Relaxed point defects in InLiZn3S5 (P1)

Each is one defect in a periodic cell, named by the atoms that it adds and removes. Nearby atoms may have rearranged, and its site needn't be the most stable one. Unless it was free, the lattice is the bulk crystal's, which may come from another functional.

P in place of one S atom (In6Li6PS29Zn18, charge +1), relaxed in r2SCAN:
60
Lattice="-3.3671 -9.7182 -0.0045 -3.3742 -1.945 -9.5258 13.4545 0.0044 0.0136" pbc="T T T"
Zn -3.294 -9.685 -9.465
In -0.112 -7.612 -9.471
Zn -3.556 -5.897 -9.509
Zn 3.304 -5.851 -9.513
In 3.289 -2.087 -9.495
In 9.882 -2.073 -9.498
In 6.526 -7.761 -9.357
Li 6.641 -3.877 -9.42
Zn 3.3 -9.609 -9.323
S -3.398 -9.716 -7.17
S -3.395 -5.851 -7.173
S 3.379 -5.837 -7.181
S 0.035 -3.913 -7.175
S 3.288 -9.697 -7.068
S 6.778 -3.854 -7.066
S 3.403 -1.995 -7.069
S 10.126 -2.025 -7.058
S -0.001 -7.663 -7.038
S 6.681 -7.755 -6.939
Zn -1.055 -1.981 -6.913
Li -1.107 -9.715 -6.457
Zn -4.505 -7.804 -6.407
Zn 2.263 -7.75 -6.383
Zn -1.179 -5.732 -6.38
Zn 5.607 -5.71 -6.382
Zn 2.273 -3.927 -6.39
Li 5.557 -9.78 -6.296
Zn 8.946 -3.961 -6.264
Zn 5.67 -1.957 -6.345
S -0.901 -9.694 -4.079
S 2.392 -3.926 -4.082
S 8.91 -7.883 -4.028
S 2.23 -7.744 -4.03
S -1.117 -5.699 -4.03
S 5.707 -5.739 -4.041
S 9.098 -3.826 -3.961
S 5.675 -1.924 -3.978
S 5.741 -9.86 -3.907
Zn 1.664 -1.947 -3.36
In -2.22 -7.764 -3.316
In 4.574 -7.776 -3.333
Zn 4.557 -3.864 -3.294
Zn 1.284 -9.699 -3.236
Li 1.145 -5.751 -3.224
Li 7.954 -5.793 -3.227
Zn 7.88 -2.027 -3.201
S -0.816 -1.963 -3.075
Zn 7.869 -9.695 -2.977
Zn 11.181 -3.914 -3.034
P 0.521 -2.114 -1.322
S 1.012 -9.654 -0.891
S 4.527 -3.823 -0.927
S 7.833 -2.079 -0.857
S -2.217 -7.794 -0.758
S 4.471 -7.746 -0.77
S 7.672 -5.852 -0.812
S 0.976 -5.815 -0.818
S 7.579 -9.575 -0.697
S 11.085 -3.92 -0.718
Li 3.433 -1.944 -0.049

P in place of one S atom (In6Li6PS29Zn18, charge +3), relaxed in r2SCAN:
60
Lattice="-3.3671 -9.7182 -0.0045 -3.3742 -1.945 -9.5258 13.4545 0.0044 0.0136" pbc="T T T"
In -0.039 -7.664 -9.492
Zn -3.663 -6.417 -9.507
Li 0.543 -3.978 -9.496
Li 6.729 -3.888 -9.487
Zn -3.306 -9.846 -9.447
Zn 3.463 -9.75 -9.416
In 10.037 -2.09 -9.212
P -2 -4.266 -8.835
S -3.302 -5.322 -7.483
S -0.521 -3.73 -7.378
S -3.408 -9.789 -7.15
S 3.228 -9.677 -7.164
S 3.396 -5.89 -7.232
S -0.039 -7.654 -7.058
S 6.724 -7.623 -7.101
S 6.694 -3.787 -7.139
S 3.35 -1.953 -7.078
S 9.893 -1.649 -6.816
Li -1.14 -9.678 -6.374
Zn 2.23 -7.771 -6.394
Zn 5.635 -5.666 -6.399
Zn 5.634 -1.889 -6.365
Zn -1.139 -5.802 -6.33
Zn -1.352 -1.797 -6.257
Li 5.368 -9.437 -6.236
Zn 8.682 -8.271 -6.237
Zn 2.809 -3.97 -6.231
Zn 8.757 -3.582 -6.198
S 2.137 -7.796 -4.061
S -1.184 -5.753 -4.058
S 5.579 -5.73 -4.09
S -1.019 -9.813 -3.978
S 8.829 -7.823 -4.021
S 2.272 -3.919 -4.035
S 8.972 -3.866 -3.961
S 5.635 -1.935 -4.009
S 5.662 -9.8 -3.877
Zn 1.154 -1.992 -3.852
S -1.11 -1.938 -3.941
In -2.284 -7.833 -3.341
In 4.466 -7.753 -3.309
Li 1.076 -5.827 -3.28
Li 7.801 -5.774 -3.269
Zn 11.14 -3.854 -3.291
Zn 4.502 -3.825 -3.301
Zn 1.222 -9.759 -3.241
Zn 7.842 -1.999 -3.212
Zn 7.848 -9.741 -3.095
S 4.63 -3.937 -0.969
S 1.088 -9.715 -0.9
S 1.052 -6.002 -0.859
S 7.75 -5.91 -0.87
S 11.246 -3.852 -0.929
S 7.899 -2.11 -0.872
S 7.858 -9.718 -0.778
S -2.175 -7.872 -0.781
S 4.564 -7.785 -0.769
Zn 6.776 -3.963 -0.054
In 10.004 -5.783 -0.017
In 6.753 -0.155 0.001

P in place of one S atom (In6Li6PS29Zn18, charge +2, atomic moments summing to 0.6 μB), loosely relaxed in r2SCAN:
60
Lattice="-3.3671 -9.7182 -0.0045 -3.3742 -1.945 -9.5258 13.4545 0.0044 0.0136" pbc="T T T"
Zn -3.287 -9.703 -9.464
In -0.086 -7.628 -9.454
Zn -3.555 -6.03 -9.489
Zn 3.304 -5.842 -9.504
Li 0.185 -3.895 -9.465
In 3.303 -2.079 -9.482
In 9.854 -1.999 -9.51
In 6.53 -7.722 -9.35
Li 6.627 -3.848 -9.425
Zn 3.305 -9.587 -9.325
S -3.393 -9.709 -7.175
S -3.386 -5.843 -7.189
S 3.375 -5.842 -7.171
S 3.288 -9.698 -7.077
S 0.042 -3.901 -7.107
S 6.768 -3.855 -7.078
S 3.402 -1.995 -7.054
S 10.123 -2.03 -7.086
S -0.005 -7.678 -7.024
S 6.686 -7.74 -6.942
Zn -1.061 -1.968 -6.925
Li -1.113 -9.726 -6.433
Zn -4.506 -7.806 -6.421
Zn 2.264 -7.759 -6.382
Zn -1.17 -5.746 -6.39
Zn 5.601 -5.703 -6.375
Zn 2.289 -3.931 -6.388
Li 5.556 -9.775 -6.321
Zn 8.931 -3.954 -6.292
Zn 5.672 -1.956 -6.347
S 2.401 -3.966 -4.057
S -0.922 -9.714 -4.02
S 8.904 -7.857 -4.042
S 2.213 -7.762 -4.033
S -1.112 -5.713 -4.039
S 5.701 -5.749 -4.038
S 9.088 -3.814 -3.985
S 5.668 -1.932 -3.979
S 5.718 -9.857 -3.932
Zn 1.637 -1.993 -3.48
In -2.238 -7.757 -3.314
In 4.553 -7.776 -3.339
Zn 4.58 -3.871 -3.278
Zn 1.294 -9.714 -3.225
Li 1.138 -5.789 -3.234
Li 7.943 -5.779 -3.236
Zn 7.871 -2.016 -3.2
Zn 11.15 -3.974 -3.078
S -0.868 -1.932 -3.117
Zn 7.814 -9.624 -3.003
P 0.358 -2.11 -1.399
S 1.018 -9.663 -0.881
S 4.527 -3.83 -0.917
S 7.828 -2.078 -0.86
S -2.218 -7.771 -0.764
S 4.478 -7.746 -0.772
S 1.006 -5.841 -0.837
S 7.688 -5.832 -0.817
S 7.561 -9.559 -0.723
S 11.117 -3.874 -0.749

P in place of one S atom (In12Li12PS59Zn36, charge -1), relaxed in r2SCAN:
120
Lattice="10.0873 -9.7138 0.0091 -6.7201 -7.7754 9.5145 -10.1015 -1.9472 -9.5326" pbc="T T T"
S -3.448 -9.744 -7.132
S -3.4 -5.851 -7.127
S -6.709 -3.867 -7.106
S 0.007 -11.732 -7.033
S -6.759 -7.717 -7.028
Li -1.173 -9.741 -6.361
Zn -4.483 -7.79 -6.414
Zn -7.869 -5.721 -6.387
Zn -7.808 -1.975 -6.362
Zn -1.173 -13.65 -6.287
Zn -4.448 -11.697 -6.345
Zn -4.513 -3.921 -6.298
S -4.499 -15.455 -4.036
S -1.102 -13.583 -3.972
S -4.471 -11.664 -3.978
S 2.252 -11.654 -3.976
S -7.801 -9.838 -3.991
S -11.313 -7.823 -4.049
S -4.6 -7.828 -4.047
S 2.132 -7.805 -4.041
S -7.873 -5.736 -4.041
S -1.138 -5.726 -4.032
S -4.469 -3.874 -3.97
S -1.076 -9.828 -3.946
Zn -5.672 -13.558 -3.26
In -8.969 -7.809 -3.317
In -2.263 -7.777 -3.341
Zn -2.29 -3.832 -3.251
Li -2.245 -15.515 -3.212
Zn 1.081 -13.558 -3.244
Zn -2.259 -11.74 -3.219
Zn -5.611 -9.771 -3.218
Zn 1.147 -9.753 -3.21
Li -5.62 -5.8 -3.226
Li 1.112 -5.782 -3.21
Zn -5.619 -2.032 -3.228
Zn -8.983 -11.758 -3.12
S -5.506 -13.556 -0.893
S 1.183 -13.525 -0.877
S -2.229 -11.804 -0.859
S 4.495 -11.802 -0.857
S 1.049 -9.657 -0.856
S -5.657 -9.649 -0.862
S -2.179 -3.825 -0.878
S -5.566 -17.481 -0.766
S -9.104 -15.592 -0.798
S -2.334 -15.558 -0.788
P -8.802 -11.863 -0.849
S 7.777 -9.679 -0.847
S -12.401 -9.645 -0.849
S -8.913 -7.785 -0.764
S -2.177 -7.774 -0.777
S 4.541 -7.781 -0.761
S -5.704 -5.844 -0.802
S 1.011 -5.837 -0.791
Zn -10.07 -13.551 0.007
Zn -3.382 -13.645 0.045
Li 6.721 -11.651 0.048
Li -13.442 -11.635 0.021
Li -0.004 -11.64 0.034
In -10.091 -10.028 0.04
Zn -6.758 -3.919 0.025
Zn -0.034 -3.912 0.048
In -6.824 -15.379 0.053
In -0.036 -15.432 0.061
Li -6.625 -11.642 0.087
In -3.403 -9.868 0.059
In 3.318 -9.871 0.062
Zn -13.356 -7.781 0.101
Zn -6.657 -7.777 0.103
Zn 0.093 -7.763 0.115
Zn 6.825 -7.785 0.13
In -3.418 -5.702 0.068
In 3.309 -5.681 0.07
In -0.038 -0.143 0.06
S -3.449 -17.495 2.385
S -3.374 -13.601 2.386
S 3.36 -13.617 2.368
S 0.028 -11.632 2.406
S 6.753 -11.641 2.425
S -6.797 -7.795 2.38
S -0.072 -7.793 2.379
S -0.012 -3.894 2.384
S -6.752 -15.467 2.493
S -0.011 -15.471 2.504
S -6.689 -11.629 2.456
S -10.098 -9.761 2.5
S -3.339 -9.791 2.489
S 3.388 -9.797 2.487
S -3.37 -5.768 2.504
Zn -4.484 -15.555 3.107
Zn -7.89 -13.476 3.122
Zn -1.132 -13.482 3.136
Zn -7.828 -5.855 3.105
Zn -1.097 -5.856 3.132
Li -1.178 -17.507 3.165
Zn 5.59 -13.493 3.152
Zn 2.203 -11.718 3.233
Zn -7.846 -9.746 3.156
Zn -1.076 -9.748 3.186
Li -4.531 -7.811 3.168
Li 2.197 -7.811 3.155
Zn -4.523 -11.7 3.262
S 2.143 -15.584 5.479
S -1.132 -13.494 5.486
S 2.274 -11.645 5.519
S -7.827 -9.715 5.542
S -1.094 -9.704 5.53
S -1.076 -17.6 5.582
S -4.445 -11.637 5.572
S -4.43 -7.887 5.579
In -2.246 -15.545 6.193
In -5.608 -5.842 6.202
Li 1.126 -13.549 6.315
Zn -2.258 -11.578 6.293
Zn -5.611 -9.793 6.304
Zn -8.937 -7.816 6.3
Zn -2.201 -7.826 6.346
S -2.169 -11.598 8.649
S -5.586 -9.86 8.669

P in place of one S atom (In12Li12PS59Zn36, atomic moments summing to 0.5 μB), relaxed in r2SCAN:
120
Lattice="10.0873 -9.7138 0.0091 -6.7201 -7.7754 9.5145 -10.1015 -1.9472 -9.5326" pbc="T T T"
S -3.444 -9.751 -7.136
S -3.391 -5.861 -7.105
S -6.703 -3.868 -7.111
S 0.01 -11.739 -7.031
S -6.75 -7.71 -7.032
Zn -4.449 -11.705 -6.358
Li -1.173 -9.754 -6.358
Zn -4.486 -7.818 -6.4
Zn -7.87 -5.718 -6.391
Zn -7.809 -1.98 -6.359
Zn -11.262 -3.941 -6.298
Zn -4.528 -3.928 -6.283
S -11.318 -7.823 -4.054
S -4.496 -15.46 -4.045
S -1.102 -13.584 -3.974
S -4.47 -11.67 -3.984
S 2.257 -11.652 -3.978
S -7.773 -9.802 -4.011
S -4.586 -7.821 -4.041
S 2.136 -7.807 -4.043
S -7.864 -5.729 -4.043
S -1.125 -5.728 -4.022
S -4.457 -3.876 -3.967
S -1.072 -9.832 -3.948
Zn -5.654 -13.569 -3.278
Zn 1.08 -13.547 -3.252
Zn -8.901 -11.724 -3.29
In -8.98 -7.784 -3.332
In -2.248 -7.783 -3.334
Li -2.247 -15.511 -3.218
Zn -2.254 -11.741 -3.224
Zn -5.574 -9.769 -3.226
Zn 1.15 -9.754 -3.211
Li -5.613 -5.796 -3.227
Li 1.126 -5.785 -3.209
Zn -2.28 -3.835 -3.241
Zn -5.617 -2.034 -3.228
P -9.079 -11.859 -0.96
S -5.57 -13.562 -0.899
S 1.18 -13.521 -0.885
S -2.254 -11.805 -0.861
S 4.496 -11.805 -0.861
S -5.694 -9.664 -0.865
S 1.045 -9.659 -0.859
S 7.781 -9.684 -0.853
S -12.411 -9.643 -0.854
S -2.173 -3.827 -0.875
S -5.561 -17.508 -0.777
S -9.088 -15.611 -0.799
S -2.362 -15.548 -0.795
S -8.918 -7.753 -0.771
S -2.187 -7.784 -0.77
S 4.539 -7.783 -0.766
S -5.708 -5.845 -0.809
S 1.023 -5.84 -0.79
Zn -3.417 -13.632 0.041
Li 6.721 -11.654 0.042
Li -13.442 -11.644 0.024
Li -0.019 -11.638 0.027
Zn -6.761 -3.919 0.018
Zn -0.03 -3.919 0.049
Zn -3.283 -17.479 0.116
In -6.805 -15.443 0.064
In -0.065 -15.396 0.062
Zn -10.091 -13.675 0.084
Li -6.621 -11.658 0.068
In -10.128 -9.879 0.074
In -3.418 -9.868 0.06
In 3.313 -9.877 0.053
Zn -6.651 -7.762 0.105
Zn 0.093 -7.769 0.117
Zn 6.813 -7.808 0.127
In -3.421 -5.7 0.067
In 3.317 -5.693 0.067
In -0.043 -0.17 0.065
S -3.443 -17.505 2.385
S -3.386 -13.607 2.377
S 3.358 -13.621 2.361
S -6.722 -11.639 2.419
S 0.019 -11.635 2.403
S 6.755 -11.644 2.418
S -6.796 -7.792 2.375
S -0.075 -7.793 2.383
S -0.007 -3.897 2.385
S -6.746 -15.482 2.5
S -0.018 -15.477 2.498
S -10.084 -9.767 2.513
S -3.351 -9.795 2.489
S 3.387 -9.793 2.479
S -3.374 -5.773 2.501
Zn -4.474 -15.567 3.112
Zn -7.873 -13.501 3.149
Zn -1.139 -13.487 3.129
Zn 5.591 -13.496 3.138
Li 2.202 -7.803 3.126
Zn -7.833 -5.851 3.1
Zn -1.102 -5.852 3.12
Li -1.178 -17.507 3.174
Zn -4.535 -11.71 3.237
Zn 2.205 -11.717 3.194
Zn -7.821 -9.733 3.171
Zn -1.079 -9.75 3.17
Li -4.53 -7.809 3.167
S 2.143 -15.589 5.473
S -1.129 -13.501 5.477
S 2.286 -11.66 5.498
S -4.443 -11.637 5.55
S -7.815 -9.719 5.542
S -1.072 -9.709 5.547
S -1.071 -17.605 5.582
S -4.419 -7.894 5.577
In -2.244 -15.553 6.187
In -5.607 -5.847 6.184
Li 1.124 -13.559 6.305
Zn -2.258 -11.601 6.273
Zn -5.603 -9.798 6.306
Zn -8.933 -7.82 6.297
Zn -2.2 -7.819 6.333
S -2.146 -11.598 8.642
S -5.576 -9.873 8.665
